Relaxed structures from a DFT study of a Ge dangling bond (backed by two Ge and one O) near the interface of GeO2 on Ge(001)

They can include metastable forms and reference structures, such as a clean host or a free molecule. Learned potentials proposed many of the starting structures, and made any amorphous part.

A reaction's end (Ge124H8O64), relaxed in r2SCAN:
196
Lattice="11.3532 0 0 0 11.3532 0 0.4811 -0.3806 28.5721" pbc="T T T"
O 5.006 4.818 0.093
H 4.351 9.253 0.052
O 5.801 0.554 0.592
O 3.154 2.826 0.807
O 8.564 8.218 0.776
H 11.134 5.435 1.028
Ge 7.218 1.368 1.314
Ge 2.026 7.431 1.286
Ge 9.751 9.463 1.29
Ge 1.96 1.648 1.418
Ge 4.275 4.024 1.5
Ge 10.174 4.358 1.527
Ge 3.857 9.16 1.478
Ge 7.44 7.103 1.653
Ge 0.182 8.394 2.641
Ge 8.603 11.183 2.639
Ge 0.173 2.746 2.743
Ge 2.938 5.628 2.739
Ge 3.041 11.176 2.684
Ge 5.908 2.787 2.82
Ge 5.725 8.35 2.851
Ge 8.729 5.591 3.019
Ge 4.473 1.256 4.14
Ge 10.061 1.263 4.077
Ge 1.508 9.883 4.13
Ge 1.539 4.197 4.182
Ge 7.175 9.861 4.158
Ge 7.243 4.17 4.308
Ge 4.383 6.907 4.271
Ge 10.2 7.049 4.251
Ge 3.007 2.725 5.52
Ge 8.692 2.69 5.587
Ge 2.942 8.426 5.564
Ge 8.662 8.46 5.557
Ge 0.1 11.257 5.577
Ge 5.836 11.258 5.641
Ge 5.798 5.546 5.705
Ge 0.182 5.588 5.667
Ge 1.551 1.338 6.955
Ge 7.263 1.316 7.042
Ge 10.08 4.147 7.014
Ge 7.252 7.034 6.998
Ge 4.379 9.83 7
Ge 10.048 9.852 7.03
Ge 4.377 4.104 7.055
Ge 1.58 7.014 7.055
Ge 2.958 -0.084 8.383
Ge 0.159 2.744 8.419
Ge 8.646 5.589 8.398
Ge 5.816 8.427 8.423
Ge 11.475 8.421 8.437
Ge 8.654 -0.093 8.473
Ge 5.826 2.715 8.455
Ge 2.98 5.571 8.455
Ge 4.366 1.306 9.841
Ge 7.233 4.192 9.828
Ge 4.408 7 9.848
Ge 10.047 6.99 9.847
Ge 1.563 9.851 9.821
Ge 10.095 1.339 9.854
Ge 1.554 4.151 9.872
Ge 7.21 9.844 9.874
Ge 11.522 -0.093 11.248
Ge 8.675 2.8 11.228
Ge 2.991 8.445 11.243
Ge 5.746 -0.112 11.274
Ge 2.988 2.735 11.29
Ge 5.79 5.563 11.263
Ge 11.473 5.578 11.259
Ge 8.627 8.408 11.275
Ge 7.165 1.413 12.556
Ge 1.564 7.015 12.625
Ge 10.1 9.842 12.637
Ge 1.59 1.284 12.706
Ge 4.385 4.17 12.733
Ge 10.087 4.17 12.714
Ge 7.163 6.993 12.676
Ge 4.351 9.835 12.763
Ge 8.598 -0.015 13.853
Ge 5.808 2.731 14.133
Ge 11.559 2.723 14.095
Ge 2.926 5.613 14.102
Ge 8.608 5.611 14.058
Ge 11.547 8.42 14.072
Ge 2.962 -0.096 14.244
Ge 5.744 8.372 14.161
Ge 10.031 1.267 15.338
Ge 7.275 9.902 15.29
Ge 10.061 7.018 15.416
Ge 7.241 4.19 15.511
Ge 4.436 1.311 15.644
Ge 1.583 4.17 15.562
Ge 4.231 7.014 15.657
Ge 1.514 9.806 15.689
Ge 9.12 8.973 16.54
Ge 10.85 10.789 16.699
Ge 8.913 2.899 16.75
Ge 11.202 5.377 16.777
Ge 6 -0.153 16.853
Ge 5.654 5.443 16.88
Ge 3.313 3.081 16.997
O 10.056 4.123 17.287
Ge 2.954 8.512 17.269
O 4.708 4.07 17.508
H 6.901 0.701 17.741
H 11.524 6.033 18.093
O 6.435 6.403 18.167
O 8.395 8.792 18.162
O 10.815 0.203 18.316
O 8.49 2.143 18.307
Ge 4.763 9.753 18.372
O 2.668 2.308 18.457
O 2.338 5.032 18.466
H 2.439 5.994 18.602
O 2.115 7.653 18.685
H 1.568 4.808 19.008
O 4.019 11.068 19.284
O 10.719 7.64 19.449
O 6.849 3.913 19.597
O 5.518 8.708 19.604
Ge 6.385 7.194 19.73
Ge 9.179 8.47 19.685
Ge 8.324 2.976 19.824
Ge 0.976 8.188 19.929
O 1.086 9.922 19.883
Ge 10.995 10.919 19.92
Ge 2.693 2.856 20.116
O 9.731 3.94 20.168
O 1.193 3.688 20.492
O 3.979 3.964 20.469
O 7.972 7.486 20.459
O 9.611 9.977 20.477
Ge 5.624 4.369 20.775
O 5.652 6.11 20.913
Ge 4.006 0.183 20.951
O 11.31 0.912 20.951
O 2.8 1.427 21.113
O 8.111 1.845 21.143
Ge 11.023 3.882 21.333
O 5.609 0.747 21.363
O 1.321 7.67 21.558
O 3.572 10.148 21.898
O 10.99 5.481 21.98
Ge 6.665 1.894 22.137
O 6.087 3.548 22.256
O 5.737 8.354 22.593
Ge 11.189 1.151 22.682
O 10.734 2.838 22.698
Ge 0.478 6.743 22.8
Ge 4.479 9.442 23.2
O 10.014 0.033 23.265
O 3.426 2.785 23.568
O 10.478 7.544 23.619
O 1.258 0.959 23.686
O 7.754 6.383 23.736
O 7.084 1.461 23.757
Ge 6.163 7.134 23.803
O 1.746 6.224 23.894
H 3.937 3.505 23.958
O 4.718 6.101 23.996
O 3.282 8.59 24.143
O 5.076 10.794 24.138
Ge 2.132 2.189 24.574
Ge 9.287 6.707 24.629
Ge 3.228 6.898 24.575
Ge 6.607 0.054 24.664
O 7.964 10.299 24.682
Ge 9.554 -0.305 24.928
O 1.081 3.531 24.934
O 10.117 5.231 25.085
O 6.079 8.221 25.189
O 10.567 9.762 25.506
H 9.534 0.92 25.817
O 2.862 1.434 25.97
Ge 11.283 4.283 25.991
O 8.788 7.616 26.055
O 6.438 0.653 26.3
O 3.11 6.663 26.305
Ge 7.139 8.005 26.548
O 1.757 10.108 26.517
O 10.393 2.988 26.782
O 0.462 7.684 26.897
Ge 11.553 9.405 26.877
Ge 2.683 0.112 27.076
O 0.874 5.076 27.243
O 6.418 6.594 27.274
Ge 1.751 6.602 27.439
O 6.944 9.441 27.527
O 4.222 10.747 27.492
O 8.128 4.343 27.638
Ge 5.961 10.917 27.569
Ge 9.366 3.218 28.201
Ge 6.955 5.395 28.435
O 10.793 9.893 28.382
O 1.78 0.66 28.472
O 8.61 1.647 28.511

A reaction's end (Ge124H8O64), relaxed in r2SCAN:
196
Lattice="11.3532 0 0 0 11.3532 0 0.4811 -0.3806 28.5721" pbc="T T T"
O 5.02 4.808 0.105
H 4.362 9.27 0.059
O 5.792 0.551 0.588
O 3.168 2.816 0.82
O 8.582 8.222 0.782
H 11.155 5.413 1.019
Ge 7.214 1.361 1.308
Ge 2.033 7.433 1.275
Ge 9.764 9.469 1.303
Ge 1.973 1.642 1.44
Ge 4.287 4.017 1.512
Ge 10.189 4.345 1.527
Ge 3.87 9.16 1.484
Ge 7.457 7.106 1.655
Ge 0.199 8.392 2.649
Ge 8.61 11.184 2.644
Ge 2.949 5.628 2.738
Ge 3.06 11.17 2.702
Ge 0.187 2.74 2.758
Ge 5.922 2.779 2.831
Ge 5.741 8.348 2.857
Ge 8.749 5.586 3.02
Ge 10.079 1.25 4.087
Ge 1.531 9.869 4.146
Ge 4.498 1.245 4.157
Ge 1.563 4.19 4.19
Ge 7.197 9.852 4.168
Ge 7.27 4.158 4.315
Ge 4.403 6.897 4.273
Ge 10.226 7.036 4.26
Ge 3.032 2.717 5.532
Ge 8.72 2.678 5.6
Ge 2.971 8.412 5.578
Ge 8.688 8.449 5.566
Ge 0.123 11.245 5.589
Ge 5.822 5.535 5.71
Ge 0.213 5.575 5.681
Ge 5.864 11.246 5.658
Ge 1.581 1.323 6.966
Ge 10.121 4.123 7.028
Ge 7.283 7.017 7.009
Ge 4.413 9.81 7.016
Ge 10.079 9.835 7.044
Ge 7.298 1.298 7.059
Ge 4.408 4.091 7.067
Ge 1.618 6.994 7.074
Ge 2.99 -0.102 8.393
Ge 0.2 2.721 8.446
Ge 8.685 5.566 8.4
Ge 0.157 8.4 8.448
Ge 5.854 8.41 8.444
Ge 8.693 -0.109 8.495
Ge 5.861 2.701 8.465
Ge 3.023 5.554 8.483
Ge 4.404 1.287 9.847
Ge 7.286 4.163 9.835
Ge 1.603 9.826 9.829
Ge 10.142 1.308 9.887
Ge 1.599 4.13 9.902
Ge 4.464 6.976 9.881
Ge 10.086 6.96 9.854
Ge 7.253 9.825 9.899
Ge 0.215 -0.139 11.279
Ge 5.787 -0.117 11.288
Ge 3.043 2.709 11.315
Ge 8.721 2.78 11.251
Ge 5.873 5.537 11.286
Ge 11.506 5.555 11.282
Ge 3.032 8.429 11.256
Ge 8.676 8.373 11.288
Ge 7.213 1.395 12.584
Ge 1.602 6.999 12.633
Ge 1.637 1.254 12.722
Ge 4.473 4.138 12.744
Ge 7.245 6.96 12.722
Ge 10.15 9.776 12.668
Ge 10.122 4.148 12.751
Ge 4.396 9.826 12.768
Ge 8.63 -0.08 13.848
Ge 11.583 2.673 14.101
Ge 3.003 5.595 14.054
Ge 0.242 8.36 14.138
Ge 5.788 8.352 14.148
Ge 5.907 2.736 14.198
Ge 8.694 5.601 14.157
Ge 3.012 -0.118 14.269
Ge 10.05 1.196 15.326
Ge 7.334 9.834 15.303
Ge 1.687 4.12 15.466
Ge 7.33 4.202 15.641
Ge 10.189 6.928 15.583
Ge 4.281 6.997 15.616
Ge 4.548 1.247 15.661
Ge 1.579 9.77 15.717
Ge 9.182 8.938 16.587
Ge 10.909 10.757 16.706
Ge 9.014 2.828 16.785
Ge 3.359 3.021 16.913
Ge 11.387 5.197 16.871
Ge 5.646 5.47 16.927
Ge 6.05 11.098 16.9
O 10.475 3.71 17.208
Ge 2.962 8.402 17.284
O 4.53 4.216 17.528
H 6.936 0.595 17.806
H 0.552 5.631 18.231
O 8.37 8.938 18.189
O 10.83 0.201 18.312
O 8.469 2.126 18.336
O 9.009 5.886 18.261
O 6.095 6.563 18.255
O 2.523 2.497 18.39
Ge 4.706 9.728 18.407
H 9.728 6.507 18.466
O 2.04 7.508 18.599
H 9.182 5.22 18.949
O 3.94 -0.244 19.227
O 10.64 7.693 19.384
O 6.762 3.915 19.573
Ge 9.124 8.579 19.718
O 5.472 8.818 19.737
Ge 8.222 2.954 19.836
Ge 6.324 7.289 19.828
Ge 0.955 8.119 19.837
O 1.113 9.856 19.782
Ge 11.067 10.908 19.904
Ge 2.625 2.991 20.058
O 9.63 3.952 20.157
O 3.865 4.199 20.299
O 1.144 3.803 20.482
O 7.918 7.629 20.526
O 9.668 10.028 20.531
Ge 5.527 4.426 20.735
Ge 3.951 0.234 20.894
O 11.44 0.875 20.95
O 5.711 6.14 21.023
O 2.863 1.583 21.062
O 8.03 1.878 21.186
O 5.584 0.694 21.329
Ge 10.97 3.917 21.302
O 1.239 7.645 21.492
O 3.477 10.239 21.886
O 10.856 5.498 21.985
Ge 6.547 1.9 22.13
O 5.887 3.522 22.191
O 10.686 2.825 22.627
O 5.666 8.419 22.577
Ge 11.212 1.158 22.663
Ge 0.401 6.757 22.762
O 10.035 0.044 23.248
Ge 4.396 9.501 23.168
O 3.412 2.846 23.603
O 10.421 7.576 23.598
O 1.275 1.007 23.678
O 7.69 6.418 23.698
O 6.957 1.52 23.762
Ge 6.097 7.171 23.761
O 4.65 6.139 23.944
O 1.677 6.249 23.851
H 3.927 3.561 23.996
O 3.198 8.623 24.089
O 5.003 10.82 24.148
Ge 3.159 6.932 24.526
Ge 2.11 2.245 24.593
Ge 9.225 6.73 24.595
O 7.915 10.349 24.609
Ge 6.542 0.082 24.654
Ge 9.507 -0.268 24.896
O 1.015 3.567 24.897
O 10.054 5.253 25.059
O 6.017 8.225 25.174
O 10.475 9.793 25.538
H 9.468 0.971 25.764
O 2.817 1.514 26.013
Ge 11.231 4.321 25.97
O 8.729 7.626 26.028
O 6.407 0.662 26.299
O 3.063 6.69 26.257
Ge 7.083 8.003 26.527
O 1.694 10.198 26.462
O 10.372 3.01 26.769
O 11.802 7.738 26.882
Ge 11.519 9.455 26.871
Ge 2.654 0.152 27.078
O 0.824 5.121 27.215
O 6.384 6.597 27.283
Ge 1.723 6.636 27.415
O 6.908 9.447 27.5
O 4.187 10.76 27.477
O 8.134 4.363 27.644
Ge 5.928 10.923 27.565
Ge 9.361 3.223 28.202
Ge 6.954 5.406 28.44
O 10.802 9.919 28.404
O 1.773 0.656 28.503
O 8.595 1.654 28.503

A reaction's end (Ge124H8O64), relaxed in r2SCAN:
196
Lattice="11.3532 0 0 0 11.3532 0 0.4811 -0.3806 28.5721" pbc="T T T"
H 4.287 9.352 0.048
O 4.983 4.882 0.149
O 10.714 10.193 0.076
O 5.769 0.534 0.533
O 3.162 2.843 0.841
O 8.624 8.254 0.784
H 11.127 5.417 0.985
Ge 7.171 1.33 1.306
Ge 1.997 7.454 1.261
Ge 9.81 9.456 1.407
Ge 1.97 1.663 1.452
Ge 4.27 4.049 1.54
Ge 10.169 4.366 1.542
Ge 3.835 9.193 1.482
Ge 7.467 7.146 1.631
Ge 2.92 5.659 2.747
Ge 0.197 8.368 2.736
Ge 3.034 11.192 2.726
Ge 8.59 11.194 2.662
Ge 0.175 2.765 2.765
Ge 5.903 2.783 2.829
Ge 5.731 8.378 2.832
Ge 8.733 5.621 3.025
Ge 10.058 1.282 4.094
Ge 4.476 1.269 4.174
Ge 1.541 4.218 4.207
Ge 1.52 9.891 4.178
Ge 7.175 9.869 4.181
Ge 7.25 4.181 4.305
Ge 4.389 6.936 4.263
Ge 10.202 7.034 4.317
Ge 3.014 2.749 5.546
Ge 0.101 -0.076 5.602
Ge 8.701 2.715 5.605
Ge 2.968 8.447 5.594
Ge 8.665 8.475 5.59
Ge 0.195 5.585 5.723
Ge 5.803 5.566 5.701
Ge 5.848 11.273 5.672
Ge 1.558 1.359 6.981
Ge 7.252 7.048 7.021
Ge 4.393 9.848 7.036
Ge 7.277 1.34 7.065
Ge 4.389 4.135 7.073
Ge 10.086 4.153 7.057
Ge 1.604 7.037 7.085
Ge 10.055 9.876 7.059
Ge 2.971 -0.058 8.412
Ge 8.658 5.616 8.424
Ge 8.67 -0.061 8.506
Ge 0.169 2.755 8.458
Ge 5.844 2.751 8.472
Ge 3.005 5.601 8.493
Ge 0.143 8.449 8.459
Ge 5.828 8.446 8.458
Ge 4.39 1.34 9.857
Ge 10.108 1.363 9.907
Ge 1.565 4.18 9.894
Ge 7.249 4.222 9.858
Ge 4.433 7.028 9.904
Ge 10.07 7.018 9.866
Ge 1.572 9.885 9.854
Ge 7.228 9.87 9.899
Ge 5.78 -0.065 11.294
Ge 11.533 -0.069 11.303
Ge 3.006 2.768 11.299
Ge 8.695 2.849 11.271
Ge 5.837 5.596 11.319
Ge 11.486 5.604 11.288
Ge 8.66 8.441 11.291
Ge 2.997 8.483 11.279
Ge 7.198 1.456 12.598
Ge 1.611 1.338 12.73
Ge 4.396 4.194 12.747
Ge 1.559 7.05 12.656
Ge 7.249 7.023 12.724
Ge 10.102 9.861 12.691
Ge 10.101 4.219 12.776
Ge 4.376 9.891 12.764
Ge 8.639 0.046 13.913
Ge 11.572 2.764 14.138
Ge 2.96 5.665 14.101
Ge 5.806 8.436 14.12
Ge 11.534 8.428 14.128
Ge 5.818 2.769 14.162
Ge 8.678 5.666 14.191
Ge 2.974 -0.047 14.251
Ge 7.272 9.973 15.309
Ge 10.093 1.298 15.43
Ge 1.644 4.203 15.57
Ge 7.226 4.231 15.561
Ge 4.304 7.101 15.569
Ge 10.1 7.1 15.641
Ge 1.529 9.842 15.648
Ge 4.476 1.314 15.672
Ge 9.094 9.116 16.626
Ge 8.904 2.93 16.756
Ge 10.943 10.816 16.797
Ge 5.926 -0.212 16.93
Ge 11.31 5.361 16.922
Ge 5.628 5.538 16.883
Ge 3.333 3.087 16.973
Ge 2.874 8.405 17.136
O 10.016 4.205 17.267
O 4.538 4.279 17.521
H 6.781 0.625 17.88
O 1.874 7.172 17.988
O 6.348 6.498 18.205
O 8.22 9.178 18.197
O 8.52 2.163 18.315
Ge 4.561 9.706 18.384
O 11.154 0.035 18.477
O 2.529 2.544 18.461
O 0.355 5.495 18.73
O 10.352 7.632 18.827
H 10.968 5.033 19.183
Ge 0.692 7.405 19.345
O 3.834 11.074 19.258
O 1.194 9.139 19.507
O 6.909 4.014 19.567
Ge 9.09 8.578 19.594
O 5.401 8.772 19.649
Ge 8.351 3.023 19.816
Ge 6.317 7.291 19.771
Ge 11.439 10.417 19.913
Ge 2.739 3.019 20.13
O 9.858 3.865 20.19
O 3.941 4.282 20.214
O 7.915 7.62 20.435
O 9.893 9.811 20.536
Ge 5.605 4.439 20.69
O 1.269 3.683 20.765
Ge 4.044 0.212 20.91
O 5.743 6.154 20.991
H 3.175 7.804 21.029
O 0.83 0.098 21.089
O 8.089 1.921 21.133
O 0.681 6.998 21.067
H 3.433 7.109 21.074
O 3.165 1.686 21.157
O 5.726 0.576 21.271
Ge 11.044 3.563 21.475
O 3.529 10.253 21.921
Ge 6.601 1.872 22.051
O 5.88 3.467 22.108
O 10.701 2.121 22.365
O 5.688 8.407 22.544
Ge 11.644 0.671 22.644
O 10.846 4.896 22.554
Ge 11.628 6.451 22.662
Ge 4.455 9.502 23.189
O 10.636 10.823 23.384
O 10.361 7.367 23.502
O 1.656 0.987 23.671
O 6.983 1.555 23.705
O 3.439 3.126 23.718
O 1.699 6.277 23.666
O 7.629 6.307 23.659
Ge 6.076 7.129 23.708
O 4.615 6.123 23.874
O 3.233 8.643 24.099
O 5.094 10.816 24.149
H 3.937 3.82 24.168
Ge 3.127 6.934 24.44
O 8.034 10.391 24.398
Ge 6.651 0.091 24.587
Ge 2.184 2.346 24.629
Ge 9.16 6.613 24.558
Ge 9.631 -0.294 24.806
O 0.842 3.452 24.83
O 6.013 8.193 25.118
O 9.877 5.16 25.215
H 9.571 1.151 25.259
O 8.708 7.619 25.928
Ge 11.17 4.265 25.978
O 2.86 1.685 26.102
O 10.158 9.98 26.066
O 3.023 6.618 26.161
O 6.557 0.615 26.256
O 1.6 10.402 26.342
Ge 7.077 7.975 26.472
O 0.52 7.83 26.73
O 10.386 2.956 26.848
Ge 2.672 0.234 27.043
Ge 11.561 9.534 26.959
O 0.788 5.145 27.151
O 6.402 6.556 27.225
Ge 1.696 6.657 27.336
O 4.204 10.781 27.335
O 6.871 9.398 27.465
Ge 5.948 10.909 27.495
O 8.08 4.285 27.69
Ge 9.341 3.188 28.247
Ge 6.951 5.413 28.436
O 1.821 0.65 28.511
O 8.616 1.604 28.544

A reaction's end (Ge124H8O64), relaxed in r2SCAN:
196
Lattice="11.3532 0 0 0 11.3532 0 0.4811 -0.3806 28.5721" pbc="T T T"
O 5.004 4.82 0.091
H 4.349 9.252 0.05
O 5.8 0.558 0.593
O 3.153 2.828 0.806
O 8.561 8.22 0.776
H 11.133 5.438 1.028
Ge 7.218 1.369 1.315
Ge 2.025 7.432 1.287
Ge 9.748 9.464 1.29
Ge 1.959 1.65 1.417
Ge 4.274 4.026 1.498
Ge 10.174 4.361 1.526
Ge 3.856 9.161 1.476
Ge 7.438 7.104 1.653
Ge 0.181 8.396 2.64
Ge 8.602 11.184 2.639
Ge 0.172 2.747 2.742
Ge 2.938 5.629 2.739
Ge 3.041 11.178 2.683
Ge 5.907 2.789 2.819
Ge 5.723 8.351 2.851
Ge 8.728 5.592 3.019
Ge 4.473 1.257 4.139
Ge 10.061 1.263 4.077
Ge 1.507 9.883 4.129
Ge 1.54 4.197 4.182
Ge 7.175 9.861 4.157
Ge 7.242 4.17 4.308
Ge 4.382 6.907 4.27
Ge 10.2 7.05 4.251
Ge 3.007 2.725 5.519
Ge 8.692 2.69 5.587
Ge 2.941 8.427 5.564
Ge 8.662 8.461 5.556
Ge 0.1 11.258 5.577
Ge 5.836 11.259 5.641
Ge 5.798 5.546 5.705
Ge 0.182 5.588 5.667
Ge 1.552 1.338 6.954
Ge 7.263 1.315 7.042
Ge 10.081 4.146 7.013
Ge 7.253 7.034 6.998
Ge 4.38 9.829 6.999
Ge 10.049 9.852 7.029
Ge 4.377 4.103 7.054
Ge 1.581 7.013 7.055
Ge 2.958 -0.085 8.383
Ge 0.16 2.743 8.418
Ge 8.647 5.588 8.397
Ge 5.816 8.426 8.422
Ge 11.476 8.42 8.437
Ge 8.655 -0.093 8.473
Ge 5.827 2.715 8.454
Ge 2.981 5.57 8.455
Ge 4.367 1.305 9.84
Ge 7.234 4.191 9.828
Ge 4.41 6.999 9.848
Ge 10.048 6.989 9.846
Ge 1.564 9.85 9.821
Ge 10.096 1.338 9.854
Ge 1.555 4.15 9.871
Ge 7.211 9.843 9.873
Ge 11.523 -0.094 11.248
Ge 8.676 2.799 11.228
Ge 2.992 8.444 11.243
Ge 5.747 -0.113 11.273
Ge 2.989 2.734 11.289
Ge 5.792 5.562 11.264
Ge 11.475 5.577 11.258
Ge 8.629 8.407 11.274
Ge 7.166 1.411 12.555
Ge 1.566 7.013 12.624
Ge 10.101 9.84 12.636
Ge 1.592 1.284 12.706
Ge 4.386 4.168 12.732
Ge 10.089 4.169 12.714
Ge 7.166 6.992 12.677
Ge 4.352 9.834 12.762
Ge 8.6 -0.018 13.852
Ge 5.809 2.728 14.131
Ge 11.56 2.723 14.096
Ge 2.928 5.612 14.102
Ge 8.611 5.609 14.059
Ge 11.549 8.418 14.071
Ge 2.963 -0.095 14.243
Ge 5.746 8.371 14.159
Ge 10.032 1.265 15.338
Ge 7.277 9.902 15.29
Ge 10.063 7.017 15.417
Ge 7.241 4.188 15.511
Ge 4.438 1.311 15.644
Ge 1.584 4.171 15.563
Ge 4.234 7.015 15.656
Ge 1.516 9.806 15.687
Ge 9.121 8.972 16.539
Ge 8.912 2.895 16.75
Ge 10.852 10.787 16.698
Ge 11.202 5.375 16.782
Ge 6.002 -0.152 16.853
Ge 5.655 5.443 16.879
Ge 3.314 3.082 16.997
O 10.056 4.119 17.282
Ge 2.957 8.514 17.267
O 4.705 4.076 17.512
H 6.906 0.702 17.739
H 11.516 6.022 18.103
O 6.439 6.402 18.164
O 8.396 8.793 18.161
O 10.817 0.2 18.315
O 8.492 2.141 18.308
Ge 4.765 9.755 18.371
O 2.668 2.31 18.457
O 2.337 5.034 18.471
H 2.447 5.995 18.605
O 2.116 7.655 18.683
H 1.565 4.819 19.014
O 4.021 11.069 19.283
O 10.721 7.641 19.445
O 6.845 3.909 19.594
O 5.521 8.708 19.602
Ge 6.387 7.194 19.727
Ge 9.18 8.469 19.684
Ge 8.322 2.976 19.823
Ge 0.978 8.187 19.928
O 1.087 9.922 19.888
Ge 10.995 10.918 19.92
Ge 2.691 2.858 20.116
O 9.727 3.944 20.169
O 1.189 3.686 20.492
O 3.976 3.964 20.475
O 7.974 7.483 20.456
O 9.611 9.976 20.477
Ge 5.623 4.368 20.773
Ge 4.005 0.185 20.95
O 11.307 0.912 20.95
O 5.651 6.11 20.908
O 2.799 1.427 21.111
O 8.111 1.846 21.142
Ge 11.019 3.883 21.334
O 5.609 0.748 21.363
O 1.322 7.667 21.557
O 3.572 10.149 21.897
O 10.989 5.481 21.983
Ge 6.665 1.894 22.137
O 6.088 3.549 22.254
O 5.737 8.355 22.594
Ge 11.186 1.151 22.681
O 10.729 2.838 22.697
Ge 0.479 6.743 22.801
Ge 4.479 9.444 23.199
O 10.012 0.033 23.265
O 3.426 2.784 23.572
O 10.48 7.546 23.62
O 1.256 0.958 23.684
O 7.754 6.387 23.738
O 7.084 1.462 23.757
Ge 6.163 7.137 23.806
O 1.747 6.226 23.896
H 3.93 3.509 23.961
O 4.718 6.104 23.999
O 3.281 8.593 24.143
O 5.076 10.796 24.137
Ge 2.129 2.188 24.575
Ge 9.288 6.71 24.63
Ge 3.228 6.902 24.577
Ge 6.607 0.056 24.664
O 7.964 10.3 24.683
Ge 9.554 -0.303 24.928
O 1.078 3.531 24.931
O 10.117 5.234 25.087
O 6.079 8.225 25.19
O 10.572 9.766 25.504
H 9.534 0.921 25.817
O 2.856 1.431 25.97
Ge 11.283 4.284 25.991
O 8.789 7.622 26.055
O 6.437 0.655 26.3
O 3.11 6.669 26.306
Ge 7.141 8.009 26.549
O 1.761 10.1 26.526
O 10.393 2.99 26.782
O 0.457 7.682 26.9
Ge 11.552 9.404 26.879
Ge 2.681 0.11 27.078
O 0.878 5.075 27.242
O 6.419 6.597 27.273
Ge 1.75 6.604 27.44
O 6.944 9.444 27.529
O 4.223 10.75 27.493
O 8.126 4.344 27.638
Ge 5.961 10.92 27.57
Ge 9.365 3.22 28.201
Ge 6.954 5.396 28.434
O 10.788 9.895 28.381
O 1.778 0.66 28.473
O 8.61 1.649 28.511
